Relaxed structures from a DFT study of gaseous Ti(CF3)Cl3; name: trichloro(trifluoromethyl)titanium

They can include metastable forms and fragments. An ion may have rearranged or come apart. Learned potentials proposed many of the starting structures.

The neutral form of Ti(CF3)Cl3 (1 C, 3 Cl, 3 F and 1 Ti atoms, singlet), relaxed in ωB97X-D3(BJ):
8
pbc="F F F"
Ti 0.653 -0.337 -0.751
F -1.658 -0.54 0.968
C -0.662 0.345 0.764
F -0.017 0.513 1.934
F -1.22 1.524 0.429
Cl 2.137 1.219 -0.876
Cl 1.384 -2.213 0.014
Cl -0.617 -0.511 -2.482

The cation of Ti(CF3)Cl3 (1 C, 3 Cl, 3 F and 1 Ti atoms, charge +1, doublet), relaxed in ωB97X-D3(BJ):
8
pbc="F F F"
Ti -0.085 0.188 -0.818
F -1.054 0.431 2.157
C -0.085 0.065 1.438
F 0.888 -0.313 2.15
F -1.715 0.692 -0.854
Cl 1.276 1.809 -0.614
Cl 0.406 -2.06 -0.623
Cl 0.368 -0.812 -2.835

The anion of Ti(CF3)Cl3 (1 C, 3 Cl, 3 F and 1 Ti atoms, charge -1, doublet), relaxed in ωB97X-D3(BJ):
8
pbc="F F F"
Ti 0.682 -0.35 -0.769
F -1.676 -0.492 1.002
C -0.653 0.401 0.778
F -0.086 0.594 2.014
F -1.285 1.59 0.503
Cl 2.22 1.307 -0.864
Cl 1.416 -2.385 -0.046
Cl -0.616 -0.664 -2.618
